Relaxed surfaces of SiAs4Te7 (P-3m1)

Miller indices refer to the conventional cell with roughly a = 4.1 Å, c = 23.3 Å. A slab's termination, or an adsorbate's site, needn't be the most stable one. Unless it was free, the lattice is the bulk crystal's, which may come from another functional.

A (10-13) slab (24 As, 6 Si and 42 Te atoms), relaxed in RPBE with the first 26 atoms held:
72
Lattice="8.1067 0 0 2.0267 25.4838 0 0 0 23.8497" pbc="T T F"
Si 4.053 24.033 10.327
Si 8.107 24.033 10.327
Te 2.027 22.053 10.713
Te 6.08 22.053 10.713
As 4.053 19.828 10.988
As 8.107 19.828 10.988
Te 4.053 14.698 11.23
Te 8.107 14.698 11.23
Te 2.027 17.883 11.391
Te 6.08 17.883 11.391
As 2.027 12.745 11.629
As 6.08 12.745 11.629
Te 4.053 10.566 11.925
Te 8.107 10.566 11.925
As 2.027 8.387 12.221
As 6.08 8.387 12.221
Te 2.027 3.249 12.459
Te 6.08 3.249 12.459
Te 4.053 6.434 12.62
Te 8.107 6.434 12.62
As 4.053 1.304 12.861
As 8.107 1.304 12.861
Te 4.053 24.563 13.137
Te 8.107 24.563 13.137
Si 2.027 22.583 13.523
Si 6.08 22.583 13.523
Si 2.019 25.392 7.254
Te 4.04 23.636 7.607
Te 8.121 23.693 7.622
Te 2.022 16.132 7.782
Te 6.069 16.138 7.805
As 6.096 21.131 7.923
As 2.084 21.615 7.865
Te 4.018 19.481 8.052
Te 8.151 19.418 8.244
Te 2.024 11.957 8.49
Te 6.079 11.97 8.52
As 4.05 14.444 8.501
As 8.094 14.446 8.504
Te 4.063 4.788 9.111
Te 8.111 4.804 9.121
As 4.042 10.116 9.124
As 8.108 10.121 9.125
Te 2.028 7.984 9.531
Te 6.08 7.982 9.541
As 2.026 3.084 9.72
As 6.092 3.084 9.714
Te 8.121 0.458 9.91
Te 4.055 0.445 10.108
Te 4.052 20.687 13.742
Te 8.092 20.674 13.939
As 2.015 18.048 14.135
As 6.081 18.048 14.129
Te 6.079 13.148 14.319
Te 2.027 13.15 14.309
As 4.064 11.016 14.726
As 8.106 11.011 14.724
Te 4.044 16.344 14.739
Te 8.102 16.328 14.729
As 4.056 6.688 15.348
As 8.12 6.686 15.346
Te 2.028 9.162 15.33
Te 6.083 9.175 15.36
Te 8.063 1.714 15.606
Te 4.089 1.651 15.798
As 2.01 0.001 15.927
Te 2.037 4.994 16.045
As 8.05 25.001 15.985
Te 6.085 5 16.068
Te 2.012 22.923 16.227
Te 6.094 22.98 16.243
Si 8.114 21.224 16.596

A (10-13) slab with H added as an adsorbate (24 As, 1 H, 6 Si and 42 Te atoms), relaxed in RPBE with the first 47 atoms held:
73
Lattice="8.1067 0 0 2.0267 25.4838 0 0 0 23.8497" pbc="T T F"
Si 2.019 25.392 6.004
Te 4.04 23.636 6.357
Te 8.121 23.693 6.372
Te 2.022 16.132 6.532
Te 6.069 16.138 6.555
As 2.084 21.615 6.615
As 6.096 21.131 6.673
Te 4.018 19.481 6.802
Te 8.151 19.418 6.994
Te 2.024 11.957 7.24
Te 6.079 11.97 7.27
As 4.05 14.444 7.251
As 8.094 14.446 7.254
Te 4.063 4.788 7.861
Te 8.111 4.804 7.871
As 4.042 10.116 7.874
As 8.108 10.121 7.875
Te 2.028 7.984 8.281
Te 6.08 7.982 8.291
As 2.026 3.084 8.47
As 6.092 3.084 8.464
Te 8.121 0.458 8.66
Te 4.055 0.445 8.858
Si 4.053 24.033 9.077
Si 8.107 24.033 9.077
Te 2.027 22.053 9.463
Te 6.08 22.053 9.463
As 4.053 19.828 9.738
As 8.107 19.828 9.738
Te 4.053 14.698 9.98
Te 8.107 14.698 9.98
Te 2.027 17.883 10.141
Te 6.08 17.883 10.141
As 2.027 12.745 10.379
As 6.08 12.745 10.379
Te 4.053 10.566 10.675
Te 8.107 10.566 10.675
As 2.027 8.387 10.971
As 6.08 8.387 10.971
Te 2.027 3.249 11.209
Te 6.08 3.249 11.209
Te 4.053 6.434 11.37
Te 8.107 6.434 11.37
As 4.053 1.304 11.611
As 8.107 1.304 11.611
Te 4.053 24.563 11.887
Te 8.107 24.563 11.887
Si 6.039 22.431 12.373
Si 2.075 22.487 12.368
Te 4.046 20.569 12.539
Te 8.098 20.556 12.775
As 2.019 17.904 12.883
As 6.061 17.908 12.879
Te 2.021 13.144 13.071
Te 6.071 13.144 13.078
Te 4.042 16.149 13.393
Te 8.097 16.163 13.408
As 4.06 11.015 13.487
As 8.104 10.993 13.488
As 4.055 6.686 14.091
As 8.116 6.692 14.09
Te 2.023 9.155 14.091
Te 6.078 9.166 14.116
Te 8.057 1.73 14.406
Te 4.104 1.68 14.585
As 2.017 0.039 14.663
As 8.054 25.107 14.706
Te 2.031 5.001 14.815
Te 6.082 4.995 14.822
Te 2.122 22.922 15.138
Si 8.134 21.527 15.159
Te 6.053 22.978 15.168
H 8.114 20.511 16.262

A (10-13) slab (24 As, 6 Si and 42 Te atoms), relaxed in RPBE with the first 47 atoms held:
72
Lattice="8.1067 0 0 2.0267 25.4838 0 0 0 23.8497" pbc="T T F"
Si 2.019 25.392 6.004
Te 4.04 23.636 6.357
Te 8.121 23.693 6.372
Te 2.022 16.132 6.532
Te 6.069 16.138 6.555
As 2.084 21.615 6.615
As 6.096 21.131 6.673
Te 4.018 19.481 6.802
Te 8.151 19.418 6.994
Te 2.024 11.957 7.24
Te 6.079 11.97 7.27
As 4.05 14.444 7.251
As 8.094 14.446 7.254
Te 4.063 4.788 7.861
Te 8.111 4.804 7.871
As 4.042 10.116 7.874
As 8.108 10.121 7.875
Te 2.028 7.984 8.281
Te 6.08 7.982 8.291
As 2.026 3.084 8.47
As 6.092 3.084 8.464
Te 8.121 0.458 8.66
Te 4.055 0.445 8.858
Si 4.053 24.033 9.077
Si 8.107 24.033 9.077
Te 2.027 22.053 9.463
Te 6.08 22.053 9.463
As 4.053 19.828 9.738
As 8.107 19.828 9.738
Te 4.053 14.698 9.98
Te 8.107 14.698 9.98
Te 2.027 17.883 10.141
Te 6.08 17.883 10.141
As 2.027 12.745 10.379
As 6.08 12.745 10.379
Te 4.053 10.566 10.675
Te 8.107 10.566 10.675
As 2.027 8.387 10.971
As 6.08 8.387 10.971
Te 2.027 3.249 11.209
Te 6.08 3.249 11.209
Te 4.053 6.434 11.37
Te 8.107 6.434 11.37
As 4.053 1.304 11.611
As 8.107 1.304 11.611
Te 4.053 24.563 11.887
Te 8.107 24.563 11.887
Si 6.064 22.437 12.381
Si 2.037 22.498 12.373
Te 4.044 20.608 12.536
Te 8.104 20.605 12.75
As 2.011 17.955 12.884
As 6.083 17.963 12.875
Te 6.074 13.15 13.074
Te 2.021 13.154 13.065
Te 4.048 16.236 13.433
Te 8.104 16.209 13.418
As 4.06 11.011 13.484
As 8.102 11.007 13.479
As 4.052 6.681 14.094
As 8.116 6.68 14.091
Te 2.023 9.16 14.08
Te 6.078 9.172 14.106
Te 8.065 1.711 14.361
Te 4.088 1.631 14.556
As 4.035 25.463 14.634
As 8.039 24.993 14.705
Te 2.033 4.984 14.786
Te 6.08 4.992 14.812
Te 2.021 22.893 15.048
Te 6.106 22.965 15.063
Si 8.121 21.195 15.408
